Relaxed surfaces of CuIr2InSb2Hf3 (Imm2)

Miller indices refer to the conventional cell with roughly a = 4.4 Å, b = 13.3 Å, c = 6.3 Å. A slab's termination, or an adsorbate's site, needn't be the most stable one. Unless it was free, the lattice is the bulk crystal's, which may come from another functional.

A (010) slab (2 Cu, 6 Hf, 2 In, 4 Ir and 4 Sb atoms), relaxed in r2SCAN:
18
Lattice="4.4376 0 0 0 6.2727 0 0 0 26.1068" pbc="T T F"
Sb 2.219 1.786 7.354
Ir 0 0.019 7.631
Hf 2.219 4.81 7.698
Hf 0 1.473 9.666
Cu 2.219 3.087 9.743
In 0 4.59 9.778
Sb 2.219 1.617 11.931
Hf 2.219 4.754 11.915
Ir 0 0.045 11.965
Ir 2.219 3.181 14.142
Hf 0 1.617 14.191
Sb 0 4.753 14.176
In 2.219 1.454 16.328
Hf 2.219 4.609 16.441
Cu 0 6.224 16.364
Hf 0 1.674 18.409
Ir 2.219 3.155 18.475
Sb 0 4.922 18.753

A (100) slab (5 Cu, 15 Hf, 5 In, 10 Ir and 10 Sb atoms), relaxed in r2SCAN:
45
Lattice="6.2727 0 0 0 13.2856 0 0 0 23.8753" pbc="T T F"
Sb 4.692 2.187 7.328
Sb 4.692 11.099 7.328
In 4.691 6.643 7.386
Hf 1.466 6.643 7.534
Cu 6.253 0 7.556
Hf 1.634 2.162 7.607
Hf 1.634 11.123 7.607
Ir 0.099 4.38 7.679
Ir 0.099 8.906 7.679
Hf 4.648 0 9.664
Ir 3.148 2.222 9.733
Hf 4.8 4.428 9.688
Cu 3.131 6.643 9.693
Hf 4.8 8.857 9.688
Ir 3.148 11.064 9.733
In 1.503 0 9.754
Sb 1.68 4.464 9.754
Sb 1.68 8.821 9.754
Cu 6.22 0 11.938
Hf 1.605 2.179 11.938
Sb 4.765 2.192 11.938
Ir 0.071 4.408 11.938
Hf 1.52 6.643 11.938
In 4.64 6.643 11.938
Ir 0.071 8.878 11.938
Hf 1.605 11.107 11.938
Sb 4.765 11.094 11.938
In 1.503 0 14.121
Ir 3.148 2.222 14.143
Sb 1.68 4.464 14.121
Sb 1.68 8.821 14.121
Ir 3.148 11.064 14.143
Hf 4.648 0 14.211
Hf 4.8 4.428 14.188
Cu 3.131 6.643 14.182
Hf 4.8 8.857 14.188
Ir 0.099 4.38 16.196
Ir 0.099 8.906 16.196
Cu 6.253 0 16.32
Hf 1.634 2.162 16.268
Hf 1.466 6.643 16.342
Hf 1.634 11.123 16.268
Sb 4.692 2.187 16.547
In 4.691 6.643 16.49
Sb 4.692 11.099 16.547

A (101) slab (3 Cu, 9 Hf, 3 In, 6 Ir and 6 Sb atoms), relaxed in r2SCAN with the first 9 atoms held:
27
Lattice="7.6738 0 0 -3.8269 6.6514 0 0 0 24.1222" pbc="T T F"
In 1.307 2.26 11.123
Sb 5.095 4.399 11.189
Sb 1.272 6.61 11.189
Cu 2.578 4.457 12.045
Ir 6.359 2.186 12.096
Ir -1.277 6.602 12.096
Hf 0.018 0.031 12.944
Hf 3.785 2.2 13
Hf 0.02 4.378 13
In 0.006 0.011 7.717
Sb 3.808 2.198 7.688
Sb 0.006 4.397 7.688
Cu 1.285 2.222 8.415
Ir 5.114 4.404 8.524
Ir 1.267 6.629 8.524
Hf 2.558 4.422 9.297
Hf 6.405 2.183 9.357
Hf -1.302 6.64 9.357
In 2.593 4.483 14.731
Sb 6.403 2.146 14.819
Sb -1.333 6.621 14.819
Ir 3.84 2.167 15.732
Ir -0.037 4.409 15.732
Cu 0.004 0.007 15.76
Hf 1.312 2.268 16.493
Hf 5.077 4.379 16.499
Hf 1.264 6.584 16.499

A (031) slab (3 Cu, 9 Hf, 3 In, 6 Ir and 6 Sb atoms), relaxed in r2SCAN with the first 9 atoms held:
27
Lattice="4.4376 0 0 2.2188 11.5177 0 0 0 24.1053" pbc="T T F"
Hf 2.219 6.467 11.14
Hf 4.438 10.205 11.118
Hf 4.438 2.581 11.205
Cu 2.219 11.494 12.028
Ir 2.219 3.899 12.066
Ir 4.438 7.718 12.095
In 2.219 1.235 12.917
Sb 4.438 5.164 12.988
Sb 2.219 9.01 12.977
Hf 2.219 1.324 7.627
Hf 4.438 5.1 7.617
Hf 2.218 8.992 7.686
Cu 2.219 6.372 8.322
Ir 4.438 2.611 8.439
Ir 4.437 10.279 8.428
In 4.437 7.611 9.306
Sb 4.437 0.037 9.376
Sb 2.219 3.917 9.367
Hf 4.437 0.093 14.789
Hf 2.219 3.793 14.777
Hf 4.437 7.723 14.844
Cu 4.437 5.1 15.641
Ir 2.218 9.044 15.625
Ir 2.218 1.301 15.717
In 2.218 6.384 16.331
Sb 4.438 2.643 16.534
Sb 4.437 10.263 16.463

A (011) slab (3 Cu, 9 Hf, 3 In, 6 Ir and 6 Sb atoms), relaxed in r2SCAN with the first 13 atoms held:
27
Lattice="4.4376 0 0 2.2188 7.346 0 0 0 31.6195" pbc="T T F"
Hf 2.219 1.992 11.745
Sb 4.438 0.037 12.775
Cu 4.438 2.666 13.172
Hf 4.438 5.338 13.739
In 2.219 3.323 14.565
Ir 2.219 6.062 15.137
Hf 4.438 1.405 15.596
Sb 4.438 6.708 16.562
Ir 2.219 2.025 17.042
Hf 2.219 4.67 17.417
Sb 4.438 2.715 18.447
Cu 4.438 5.344 18.845
Hf 2.219 0.67 19.411
Cu 4.437 0.1 7.626
Hf 4.437 2.754 8.202
In 2.219 0.657 8.83
Ir 2.219 3.412 9.474
Hf 2.219 6.055 9.916
Sb 4.438 4.043 10.922
Ir 4.437 6.692 11.372
In 2.219 6.003 20.197
Ir 4.438 1.355 20.793
Hf 4.438 4.041 21.265
Sb 2.219 2.086 22.33
Ir 2.219 4.781 22.626
Hf 4.438 0.05 23.066
Sb 4.438 5.567 23.926

A (132) slab (5 Cu, 15 Hf, 5 In, 10 Ir and 10 Sb atoms), relaxed in r2SCAN with the first 9 atoms held:
45
Lattice="7.6738 0 0 -0.0025 10.8682 0 0 0 23.9686" pbc="T T F"
In 5.131 4.563 11.934
Hf 5.123 9.987 11.947
Sb 2.533 0.874 12.018
Hf 7.609 2.686 11.994
Ir 2.51 3.589 12.009
Hf 2.561 6.309 12.034
Cu 5.119 7.264 11.954
Sb 7.636 8.12 12.012
Ir 7.655 10.835 12.026
Sb 2.534 0.823 7.39
Sb 5.237 4.424 7.389
In 7.561 8.274 7.538
Cu 7.641 0.036 7.61
Hf 0.017 2.702 7.63
Hf 5.041 9.989 7.608
Hf 2.622 6.23 7.688
Ir 5.039 7.259 7.742
Ir 2.521 3.596 7.757
In 6.407 0.944 9.74
Cu 6.391 3.631 9.748
Hf 6.372 6.319 9.697
Hf 1.242 9.95 9.749
Hf 3.833 2.701 9.787
Sb 1.21 4.494 9.836
Ir 1.284 7.189 9.768
Sb 3.795 8.155 9.848
Ir 3.827 10.836 9.785
In 3.822 8.196 14.109
Cu 3.837 0.02 14.207
Sb 6.324 0.902 14.187
Hf 3.846 2.787 14.196
Ir 6.405 3.582 14.24
Sb 1.246 4.499 14.234
Ir 1.252 7.197 14.207
Hf 6.321 6.32 14.267
Hf 1.228 9.903 14.288
Cu 2.496 3.635 16.334
Hf 2.554 6.358 16.309
Ir 5.088 7.214 16.319
Hf 5.146 9.813 16.299
Ir 7.581 10.84 16.268
In 2.48 0.998 16.41
Hf 7.609 2.685 16.43
Sb 5.08 4.41 16.624
Sb 0.073 8.043 16.662

A (051) slab (5 Cu, 15 Hf, 5 In, 10 Ir and 10 Sb atoms), relaxed in r2SCAN with the first 17 atoms held:
45
Lattice="4.4376 0 0 2.2188 17.0308 0 0 0 27.5992" pbc="T T F"
Hf 4.438 0.648 11.504
In 2.219 7.168 11.905
Ir 2.219 2.074 12.171
Hf 4.438 13.896 12.393
Sb 4.438 3.524 12.759
Ir 2.219 15.367 12.954
Hf 2.219 10.072 13.135
Sb 4.438 16.798 13.586
Cu 4.438 11.525 13.751
Hf 4.438 6.424 13.951
In 2.219 12.944 14.351
Ir 2.219 7.85 14.618
Hf 2.219 2.641 14.84
Sb 4.438 9.3 15.206
Ir 4.438 4.112 15.4
Hf 2.219 15.848 15.582
Sb 2.219 5.543 16.033
Hf 4.438 2.402 7.788
Ir 2.219 3.736 8.202
Hf 4.438 15.552 8.325
Sb 4.438 5.446 8.59
Cu 2.219 16.957 8.778
Hf 2.219 11.894 9.157
In 2.219 1.309 9.51
Ir 4.438 13.327 9.678
Hf 4.438 8.139 9.938
Sb 2.219 14.791 10.316
Ir 2.219 9.582 10.495
Hf 2.219 4.298 10.666
Sb 4.438 11.005 11.144
Cu 4.438 5.758 11.296
Cu 2.219 0.279 16.143
Hf 4.438 12.28 16.449
In 4.438 1.672 16.713
Ir 2.219 13.646 17.055
Hf 2.219 8.432 17.309
Ir 4.438 9.887 17.777
Sb 4.438 15.153 17.761
Hf 4.438 4.49 18.083
Sb 2.219 11.29 18.33
Hf 2.219 0.943 18.684
Cu 2.219 5.973 18.667
In 4.438 7.409 19.038
Ir 4.438 2.294 19.371
Sb 2.219 3.707 20.121

A (130) slab (8 Cu, 24 Hf, 8 In, 16 Ir and 16 Sb atoms), relaxed in r2SCAN:
72
Lattice="6.2727 0 0 0 18.808 0 0 0 27.5638" pbc="T T F"
Ir 3.191 2.932 7.809
Cu 6.135 6.322 7.822
Ir 0.08 12.52 7.812
In 1.445 4.679 8.878
Sb 4.657 7.989 8.927
In 4.551 14.219 8.901
Sb 1.639 17.232 8.939
Sb 4.934 1.398 9.03
Sb 1.785 10.913 9.006
Hf 4.53 4.584 9.146
Hf 1.678 7.861 9.124
Hf 1.459 14.191 9.109
Hf 1.664 1.51 9.204
Hf 4.823 11.078 9.186
Hf 4.821 17.208 9.169
Cu 3.119 12.577 10.639
Cu 6.263 3.106 10.654
Ir 3.138 6.279 10.665
Ir 0.072 9.396 10.661
Ir 0.023 15.707 10.719
Ir 3.229 18.75 10.71
Hf 1.616 4.663 12.143
Hf 4.666 1.57 12.204
Sb 4.763 4.689 12.214
Sb 1.622 7.849 12.24
Hf 4.763 7.849 12.185
Hf 1.529 10.99 12.164
In 4.644 10.974 12.226
Sb 1.642 14.103 12.218
Hf 4.758 14.077 12.167
Hf 1.631 17.261 12.247
In 1.519 1.553 12.264
Sb 4.776 17.247 12.297
Cu 6.249 0.002 13.811
Ir 3.195 3.15 13.807
Ir 0.058 6.254 13.757
Cu 3.113 9.402 13.753
Ir 0.063 12.556 13.778
Ir 3.199 15.656 13.786
Sb 4.759 1.555 15.324
In 4.655 7.851 15.3
Sb 1.64 10.965 15.266
Hf 4.768 10.951 15.317
Sb 4.779 14.109 15.346
In 1.507 17.238 15.338
Hf 1.627 1.555 15.379
Sb 1.627 4.715 15.35
Hf 4.753 4.741 15.421
Hf 1.529 7.834 15.359
Hf 1.622 14.135 15.397
Hf 4.666 17.222 15.4
Ir 3.159 12.505 16.845
Ir 3.208 0.008 16.903
Ir 0.001 3.125 16.899
Cu 3.127 6.298 16.91
Ir 0.092 9.462 16.854
Cu 6.255 15.635 16.925
Hf 4.814 1.543 18.439
Hf 1.393 4.82 18.417
Hf 4.8 7.894 18.359
Hf 1.685 11.004 18.394
Hf 1.686 17.134 18.378
Sb 1.797 8.006 18.534
Hf 4.595 14.021 18.454
Sb 1.521 1.415 18.637
Sb 4.775 10.98 18.625
Sb 4.922 17.299 18.558
In 4.581 4.725 18.686
In 1.415 13.993 18.663
Cu 2.999 3.082 19.742
Ir 0.055 6.472 19.755
Ir 3.216 15.692 19.752

A (021) slab (5 Cu, 15 Hf, 5 In, 10 Ir and 10 Sb atoms), relaxed in r2SCAN with the first 18 atoms held:
45
Lattice="4.4376 0 0 0 18.2728 0 0 0 27.1311" pbc="T T F"
Ir 2.219 0.572 11.669
Sb 2.219 16.165 12.038
Hf 0 7.003 12.061
Cu 0 4.287 12.352
Sb 0 1.664 12.79
Hf 2.219 10.824 12.766
Ir 2.219 8.125 13.165
In 2.219 5.344 13.471
Hf 0 14.493 13.484
Ir 0 11.862 13.949
Hf 2.219 0.02 14.341
Sb 0 9.182 14.319
Cu 2.219 15.577 14.632
Hf 0 3.841 15.047
Sb 2.219 12.954 15.07
Ir 0 1.142 15.445
Hf 2.219 7.51 15.764
In 0 16.634 15.752
Hf 0 2.82 7.733
Hf 2.219 6.563 8.295
Ir 2.219 3.905 8.604
In 2.219 1.056 8.892
Hf 0 10.226 9.03
Ir 0 7.632 9.352
Sb 0 4.947 9.805
Hf 2.219 14.004 9.86
Cu 2.219 11.314 9.983
Sb 2.219 8.711 10.53
Hf 0 17.77 10.49
Ir 0 15.094 10.865
Hf 2.219 3.21 11.217
In 0 12.322 11.2
Ir 2.219 4.896 16.182
Sb 2.219 2.275 16.635
Hf 0 11.338 16.646
Cu 0 8.604 16.895
Sb 0 6.002 17.251
Hf 2.219 15.165 17.37
Ir 2.219 12.486 17.682
In 2.219 9.726 17.825
Hf 0 0.44 18.022
Ir 0 16.156 18.488
Sb 0 13.486 18.764
Cu 2.219 1.454 19.072
Sb 2.219 17.272 19.719
